Relaxed structures: R3m NiS(11-20) on Pm-3m Ti3InN(100)

3 cells of NiS(11-20) on 3 of Ti3InN(100), with [1-102] along [011]; the film is strained by +3.5% and −1.1% in the plane and −0.6% along its normal. The learned potential PET-MAD placed the film on the substrate, for up to three pairs of terminations. DFT then relaxed up to 6 Å on each side of the interface, with the rest of the substrate held and the rest of the film rigid, and the same atoms of each slab alone.

The interface (9 In, 9 N, 27 Ni, 27 S and 27 Ti atoms), relaxed in r2SCAN+rVV10:
99
Lattice="4.1785 4.1785 0 -8.3571 4.1785 0 0 0 38.4" pbc="T T F"
In -4.18 4.176 6.711
In -0.001 4.176 6.711
In -4.18 8.355 6.711
Ti -2.09 2.089 6.899
Ti 2.088 2.089 6.899
Ti -2.09 6.268 6.899
Ti -0.004 2.088 8.829
Ti -6.266 4.18 8.832
Ti -2.088 4.18 8.832
Ti 2.091 4.18 8.832
Ti -4.183 6.267 8.829
Ti -0.004 6.267 8.829
N -2.092 2.091 8.952
N 2.086 2.091 8.952
N -2.092 6.269 8.952
In 0.001 0.003 10.978
Ti -2.086 2.092 10.989
Ti 2.092 2.092 10.989
In -4.178 4.181 10.978
In 0.001 4.181 10.978
Ti -2.086 6.27 10.989
N 2.083 2.093 13.026
N -2.096 2.095 13.086
Ti -0.015 2.094 13.067
Ti -6.264 4.176 13.074
Ti -2.066 4.18 13.07
Ti 2.083 4.19 13.081
Ti -4.173 6.279 13.085
N -2.088 6.268 13.081
Ti 0.005 6.257 13.079
Ti 2.032 2.118 15.07
In -4.138 4.171 15.147
In 0.006 0.016 15.195
Ti -2.097 2.117 15.194
Ti -1.97 6.194 15.17
In 0.007 4.155 15.26
N 2.087 2.141 17.045
N -2.069 1.976 17.138
Ti -6.219 4.205 17.21
Ti -4.143 6.234 17.186
N -2.013 6.226 17.27
Ti 2.072 4.099 17.538
Ti 0.038 1.972 17.718
Ti -4.141 2.138 17.685
Ti -1.935 4.122 17.683
S -4.16 4.333 18.549
Ni 0.284 4.308 19.064
Ni -2.35 6.624 19.16
S -7.129 4.742 19.309
Ni -4.579 7.558 19.379
S -1.29 2.825 19.646
S -0.519 6.012 20.211
Ni 0.789 2.336 20.432
S 2.03 4.067 20.421
Ni -5.294 5.343 20.376
Ni -2.07 4.579 20.767
S -3.507 6.318 20.97
S 0.229 1.511 22.327
S -5.425 4.279 22.279
S -2.522 3.125 22.365
Ni 2.263 4.962 22.57
Ni -0.455 6.366 22.588
Ni -3.296 7.665 22.699
S 3.098 3.215 23.82
S 0.361 4.621 23.774
Ni -0.913 2.726 23.877
Ni -3.75 4.135 23.912
Ni -6.51 5.496 23.883
S -2.417 5.984 23.938
Ni 2.301 4.892 25.112
Ni -0.484 6.285 25.112
Ni -3.27 7.678 25.112
S 0.143 1.597 25.459
S -2.643 2.99 25.459
S -5.428 4.383 25.459
S 2.234 3.688 27.004
S -0.552 5.081 27.004
S -3.338 6.473 27.004
Ni 0.179 2.844 27.348
Ni -2.607 4.237 27.348
Ni -5.393 5.63 27.348
S 0.987 1.152 28.547
S -1.799 2.545 28.547
S -4.585 3.938 28.547
Ni 1.159 4.802 28.573
Ni -1.627 6.195 28.573
Ni -4.413 7.588 28.573
Ni 0.064 2.793 29.825
Ni -2.722 4.186 29.825
Ni -5.507 5.579 29.825
S 2.364 3.622 30.232
S -0.422 5.015 30.232
S -3.207 6.407 30.232
Ni -2.549 1.369 31.111
Ni -5.335 2.762 31.111
Ni -8.121 4.155 31.111
S -0.547 1.853 31.742
S -3.333 3.246 31.742
S -6.118 4.638 31.742

The strained slab of R3m NiS(11-20) alone (27 Ni and 27 S atoms), relaxed in r2SCAN+rVV10:
54
Lattice="4.1785 4.1785 0 -8.3571 4.1785 0 0 0 25.92" pbc="T T F"
S -1.136 2.162 6.521
S -3.825 3.702 6.665
S -6.642 5.143 6.713
Ni -0.352 0.244 7.333
Ni -3.189 1.668 7.314
Ni -5.951 3.093 7.387
Ni 0.561 2.374 7.935
Ni -1.97 3.616 7.934
Ni -4.836 5.098 7.981
S 1.847 4.097 8.232
S -0.946 5.48 8.231
S -3.707 6.873 8.274
S 0.252 1.57 9.94
S -2.507 2.941 9.934
S -5.3 4.353 9.947
Ni 2.264 4.944 10.281
Ni -0.514 6.339 10.274
Ni -3.3 7.743 10.289
Ni -0.906 2.732 11.504
S 3.13 3.223 11.471
Ni -3.682 4.126 11.49
S 0.344 4.614 11.472
Ni -6.472 5.522 11.494
S -2.438 6.007 11.464
Ni 2.309 4.896 12.739
Ni -0.477 6.288 12.739
Ni -3.263 7.681 12.739
S 0.151 1.601 13.086
S -2.635 2.994 13.086
S -5.421 4.387 13.086
S 2.241 3.692 14.631
S -0.545 5.085 14.631
S -3.33 6.477 14.631
Ni 0.186 2.848 14.975
Ni -2.599 4.241 14.975
Ni -5.385 5.634 14.975
S 0.994 1.156 16.174
S -1.791 2.549 16.174
S -4.577 3.941 16.174
Ni 1.166 4.806 16.2
Ni -1.619 6.199 16.2
Ni -4.405 7.592 16.2
Ni 0.072 2.797 17.452
Ni -2.714 4.189 17.452
Ni -5.5 5.582 17.452
S 2.372 3.626 17.859
S -0.414 5.018 17.859
S -3.2 6.411 17.859
Ni -2.542 1.373 18.738
Ni -5.327 2.766 18.738
Ni -8.113 4.159 18.738
S -0.539 1.857 19.369
S -3.325 3.249 19.369
S -6.111 4.642 19.369

The interface (9 In, 9 N, 27 Ni, 27 S and 27 Ti atoms), relaxed in r2SCAN+rVV10:
99
Lattice="4.1785 4.1785 0 -8.3571 4.1785 0 0 0 38.4" pbc="T T F"
In -4.18 4.176 6.505
In -0.001 4.176 6.505
In -4.18 8.355 6.505
Ti -2.09 2.089 6.693
Ti 2.088 2.089 6.693
Ti -2.09 6.268 6.693
Ti -0.004 2.088 8.622
Ti -6.266 4.18 8.626
Ti -2.088 4.18 8.626
Ti 2.091 4.18 8.626
Ti -4.183 6.267 8.622
Ti -0.004 6.267 8.622
N -2.092 2.091 8.746
N 2.086 2.091 8.746
N -2.092 6.269 8.746
In 0.001 0.003 10.772
Ti -2.086 2.092 10.783
Ti 2.092 2.092 10.783
In -4.178 4.181 10.772
In 0.001 4.181 10.772
Ti -2.086 6.27 10.783
N -2.074 2.097 12.838
N -2.079 6.273 12.842
Ti -4.169 2.089 12.9
Ti 0.02 2.099 12.881
Ti -6.269 4.187 12.872
Ti -2.07 4.185 12.9
Ti 2.1 4.177 12.879
N -6.259 6.271 12.882
Ti -4.175 6.26 12.879
Ti -2.024 2.057 14.916
Ti -2.114 6.322 14.93
In -8.347 4.175 15.01
In -4.162 4.191 15.017
Ti -6.25 6.244 15
In 0.036 4.176 15.054
N -2.04 2.107 16.844
N -2.06 6.207 16.882
N -6.226 6.264 17.033
Ti -4.13 2.167 17.197
Ti -6.219 4.171 17.344
Ti -1.946 4.167 17.333
Ti -0.009 2.053 17.392
Ti 2.019 4.161 17.391
Ti -4.122 6.255 17.367
S -4.195 8.329 18.602
Ni -3.92 4.348 18.856
S 0.711 5.518 19.232
S -0.859 2.985 19.459
S -5.782 3.34 19.527
Ni -1.417 5.183 19.645
Ni 1.214 3.548 19.781
Ni -1.996 1.543 20.827
Ni -7.196 4.335 20.923
S -6.095 6.264 20.91
Ni -4.229 2.825 21.036
S -3.149 4.776 20.971
Ni -4.102 6.539 21.973
S -0.551 0.62 22.2
Ni -1.302 5.159 22.237
Ni 1.724 3.733 22.268
S -6.271 3.149 22.5
S 0.718 5.742 22.596
S 1.524 2.461 24.036
S -1.305 3.784 23.951
S -4.088 5.226 23.97
Ni -0.533 1.559 24.343
Ni -3.319 2.952 24.343
Ni -6.104 4.345 24.343
S -2.466 1.252 25.575
S -5.251 2.644 25.575
Ni 0.377 3.579 25.577
S -8.037 4.037 25.575
Ni -2.408 4.972 25.577
Ni -5.194 6.365 25.577
Ni -0.534 1.56 26.81
Ni -3.32 2.953 26.81
Ni -6.106 4.346 26.81
S 1.486 2.444 27.157
S -1.299 3.837 27.157
S -4.085 5.229 27.157
S -0.6 0.366 28.727
S -3.386 1.759 28.727
S -6.171 3.152 28.727
Ni 1.56 3.687 28.979
Ni -1.226 5.08 28.979
Ni -4.012 6.473 28.979
Ni -1.737 1.472 30.294
Ni -4.523 2.865 30.294
Ni -7.308 4.258 30.294
S -0.556 3.375 30.399
S -3.341 4.768 30.399
S -6.127 6.16 30.399
Ni 1.384 3.742 31.392
Ni -1.401 5.135 31.392
Ni -4.187 6.527 31.392
S 3.478 4.391 31.952
S 0.693 5.784 31.952
S -2.093 7.177 31.952

The strained slab of R3m NiS(11-20) alone (27 Ni and 27 S atoms), relaxed in r2SCAN+rVV10:
54
Lattice="4.1785 4.1785 0 -8.3571 4.1785 0 0 0 25.92" pbc="T T F"
S 3.533 4.433 6.605
S 0.746 5.825 6.604
S -2.038 7.22 6.605
Ni 1.439 3.768 7.121
Ni -1.347 5.16 7.119
Ni -4.132 6.554 7.121
S -0.508 3.396 8.118
S -3.293 4.789 8.119
S -6.079 6.182 8.12
Ni -1.704 1.486 8.271
Ni -4.489 2.878 8.271
Ni -7.275 4.272 8.271
Ni 1.571 3.713 9.548
Ni -1.216 5.107 9.547
Ni -4 6.498 9.547
S -0.568 0.364 9.826
S -3.353 1.756 9.827
S -6.138 3.149 9.827
S 1.522 2.454 11.376
S -1.264 3.846 11.376
S -4.049 5.239 11.376
Ni -0.495 1.568 11.726
Ni -3.281 2.961 11.726
Ni -6.067 4.354 11.726
S -2.428 1.261 12.958
S -5.214 2.654 12.958
Ni 0.415 3.589 12.959
S -7.999 4.047 12.958
Ni -2.371 4.982 12.959
Ni -5.157 6.374 12.959
Ni -0.497 1.569 14.193
Ni -3.282 2.962 14.193
Ni -6.068 4.355 14.193
S 1.524 2.453 14.54
S -1.262 3.846 14.54
S -4.047 5.239 14.54
S -0.562 0.376 16.11
S -3.348 1.769 16.11
S -6.134 3.161 16.11
Ni 1.597 3.697 16.361
Ni -1.188 5.09 16.361
Ni -3.974 6.482 16.361
Ni -1.699 1.482 17.677
Ni -4.485 2.875 17.677
Ni -7.271 4.267 17.677
S -0.518 3.384 17.782
S -3.304 4.777 17.782
S -6.089 6.17 17.782
Ni 1.422 3.751 18.775
Ni -1.364 5.144 18.775
Ni -4.149 6.537 18.775
S 3.516 4.401 19.334
S 0.73 5.794 19.334
S -2.056 7.187 19.334

The interface (9 In, 9 N, 27 Ni, 27 S and 27 Ti atoms), relaxed in r2SCAN+rVV10:
99
Lattice="4.1785 4.1785 0 -8.3571 4.1785 0 0 0 38.4" pbc="T T F"
In -4.18 4.176 6.627
In -0.001 4.176 6.627
In -4.18 8.355 6.627
Ti -2.09 2.089 6.816
Ti 2.088 2.089 6.816
Ti -2.09 6.268 6.816
Ti -0.004 2.088 8.745
Ti -6.266 4.18 8.748
Ti -2.088 4.18 8.748
Ti 2.091 4.18 8.748
Ti -4.183 6.267 8.745
Ti -0.004 6.267 8.745
N -2.092 2.091 8.868
N 2.086 2.091 8.868
N -2.092 6.269 8.868
In 0.001 0.003 10.894
Ti -2.086 2.092 10.905
Ti 2.092 2.092 10.905
In -4.178 4.181 10.894
In 0.001 4.181 10.894
Ti -2.086 6.27 10.905
N -2.082 6.274 12.928
Ti -4.159 2.11 13.015
N -2.076 2.085 13.002
Ti 0.011 2.095 13.007
N 2.087 2.1 13.013
Ti -6.284 4.193 12.993
Ti -2.065 4.171 12.986
Ti 2.102 4.179 13.001
Ti -4.192 6.249 12.98
Ti -2.12 6.25 14.97
Ti -1.981 2.093 15.115
Ti 2.052 2.086 15.147
In -4.159 4.202 15.106
In 0.022 4.184 15.108
In -4.18 8.343 15.111
N -2.021 6.329 16.922
Ti -4.196 2.134 17.15
N -2.021 2.167 17.181
N -6.285 6.238 17.234
Ti -6.339 4.139 17.342
Ti 2.095 4.146 17.326
Ti -4.079 6.174 17.412
Ti -1.966 4.274 17.533
Ti -0.018 2.127 17.705
Ni -4.267 4.008 18.743
S 4.026 4.034 18.652
S 0.166 4.356 18.764
Ni -2.579 2.128 19.001
Ni -6.074 5.795 19.095
S -2.872 5.527 19.366
S -1.24 1.841 20.72
S -4.125 2.987 20.654
S -6.643 4.746 20.855
Ni 0.713 5.101 21.045
Ni 3.635 3.882 21.057
Ni -2.043 6.575 21.125
S 1.674 3.48 22.195
Ni -2.408 2.949 22.327
S -1.149 4.834 22.312
S -3.941 6.301 22.297
Ni 0.445 1.619 22.371
Ni -5.117 4.37 22.371
Ni 3.612 3.808 23.548
Ni 0.859 5.134 23.531
Ni -1.935 6.566 23.565
S -1.291 1.835 23.894
S -4.064 3.214 23.904
S -6.884 4.601 23.93
S 0.786 3.941 25.437
S -2 5.334 25.437
S -4.785 6.727 25.437
Ni 1.551 1.662 25.783
Ni -1.234 3.055 25.783
Ni -4.02 4.448 25.783
S -0.381 1.355 27.015
S -3.167 2.748 27.015
Ni 2.462 3.682 27.016
S -5.952 4.141 27.015
Ni -0.324 5.075 27.016
Ni -3.11 6.468 27.016
Ni 1.544 1.661 28.241
Ni -1.241 3.054 28.241
Ni -4.027 4.447 28.241
S 0.791 3.95 28.604
S -1.995 5.343 28.604
S -4.781 6.736 28.604
S -1.33 1.795 30.12
S -4.116 3.188 30.12
S -6.901 4.581 30.12
Ni 3.657 3.771 30.649
Ni 0.871 5.163 30.649
Ni -1.915 6.556 30.649
Ni 0.515 1.945 31.197
Ni -2.27 3.337 31.197
Ni -5.056 4.73 31.197
S 1.802 3.533 31.801
S -0.984 4.926 31.801
S -3.769 6.319 31.801

The strained slab of R3m NiS(11-20) alone (27 Ni and 27 S atoms), relaxed in r2SCAN+rVV10:
54
Lattice="4.1785 4.1785 0 -8.3571 4.1785 0 0 0 25.92" pbc="T T F"
S 0.247 4.33 6.606
S -2.538 5.723 6.606
S -5.324 7.116 6.606
Ni 1.12 2.622 7.554
Ni -1.666 4.015 7.554
Ni -4.452 5.408 7.554
S -1.118 1.863 8.178
S -3.904 3.256 8.178
S -6.69 4.649 8.178
Ni 3.538 3.783 8.59
Ni 0.752 5.176 8.59
Ni -2.033 6.569 8.59
Ni 0.419 1.565 9.845
Ni -2.366 2.958 9.845
S 1.631 3.482 9.764
Ni -5.152 4.351 9.845
S -1.155 4.875 9.764
S -3.941 6.268 9.764
Ni 3.64 3.757 11.039
Ni 0.855 5.15 11.039
Ni -1.931 6.543 11.039
S -1.277 1.845 11.382
S -4.063 3.237 11.382
S -6.848 4.63 11.382
S 0.816 3.944 12.923
S -1.969 5.337 12.923
S -4.755 6.73 12.923
Ni 1.582 1.665 13.27
Ni -1.204 3.058 13.27
Ni -3.99 4.451 13.27
S -0.351 1.358 14.501
S -3.137 2.751 14.501
Ni 2.492 3.686 14.503
S -5.922 4.144 14.501
Ni -0.294 5.079 14.503
Ni -3.08 6.471 14.503
Ni 1.575 1.664 15.727
Ni -1.211 3.057 15.727
Ni -3.997 4.45 15.727
S 0.821 3.953 16.091
S -1.965 5.346 16.091
S -4.75 6.739 16.091
S -1.3 1.798 17.607
S -4.085 3.191 17.607
S -6.871 4.584 17.607
Ni 3.687 3.774 18.136
Ni 0.901 5.167 18.136
Ni -1.884 6.56 18.136
Ni 0.546 1.948 18.684
Ni -2.24 3.341 18.684
Ni -5.026 4.734 18.684
S 1.832 3.536 19.288
S -0.953 4.929 19.288
S -3.739 6.322 19.288
